Relaxed structures from a DFT study of the aqueous cleavage of the Si-C bond of Si(OSiH3)3-CH3 (a cluster model of a low-k organosilicate) by acid hydrolysis with H3O⁺; 3 further explicit waters

They can include metastable forms and fragments. Learned potentials proposed many of the starting structures.

The reactants' complex (1 C, 21 H, 7 O and 4 Si atoms, charge +1, singlet), relaxed in B3LYP-D4 in a continuum of water:
33
pbc="F F F"
Si 1.599 -2.636 0.653
O 0.783 -1.188 0.757
Si 1.019 0.396 0.394
O -0.255 1.217 1.026
Si -0.805 1.732 2.511
O 0.9 0.526 -1.239
Si 1.186 1.645 -2.437
C 2.625 1.021 1.024
O -2.244 1.539 -1.023
O -1.984 -1.554 1.443
O -2.608 -1.002 -0.988
O -0.494 -1.79 -2.216
H 0.582 -3.709 0.666
H 2.502 -2.768 1.818
H 2.384 -2.67 -0.602
H -0.485 0.712 3.536
H -0.148 3.014 2.852
H -2.266 1.918 2.393
H 0.743 2.982 -1.979
H 0.417 1.215 -3.623
H 2.635 1.671 -2.743
H 2.67 0.936 2.122
H 3.461 0.443 0.598
H 2.763 2.08 0.753
H -2.994 2.08 -0.728
H -2.425 -1.265 -0.013
H -1.573 1.613 -0.314
H -1.009 -1.506 1.373
H -2.179 -2.46 1.73
H -2.54 0.021 -1.024
H -1.812 -1.356 -1.529
H 0.103 -1.043 -2.008
H -0.553 -1.815 -3.184

The products' complex (1 C, 21 H, 7 O and 4 Si atoms, charge +1, singlet), relaxed in B3LYP-D4 in a continuum of water:
33
pbc="F F F"
Si -0.181 -1.485 -3.518
O -0.362 -1.624 -1.884
Si -0.57 -1.036 -0.398
O 0.839 -1.182 0.421
Si 2.295 -1.991 0.323
O -1.045 0.492 -0.391
Si -1.249 2.096 -0.683
C 2.438 1.424 -1.209
O -3.137 -0.332 2.215
O -1.498 1.292 3.177
O 0.869 0.815 2.439
O -1.758 -1.845 0.389
H -1.016 -2.522 -4.166
H -0.615 -0.135 -3.949
H 1.244 -1.692 -3.862
H 3.257 -1.239 1.154
H 2.117 -3.363 0.85
H 2.74 -2.042 -1.086
H -2.688 2.413 -0.54
H -0.793 2.412 -2.056
H -0.464 2.873 0.303
H 2.639 2.417 -1.635
H 3.385 0.88 -1.082
H 1.784 0.861 -1.89
H -3.515 -0.889 2.914
H -1.673 -2.796 0.557
H -2.18 0.599 2.757
H -0.526 1.1 2.84
H -1.749 2.186 2.884
H 0.891 0.129 1.739
H 1.947 1.534 -0.232
H -2.694 -0.951 1.585
H 1.266 1.602 2.033
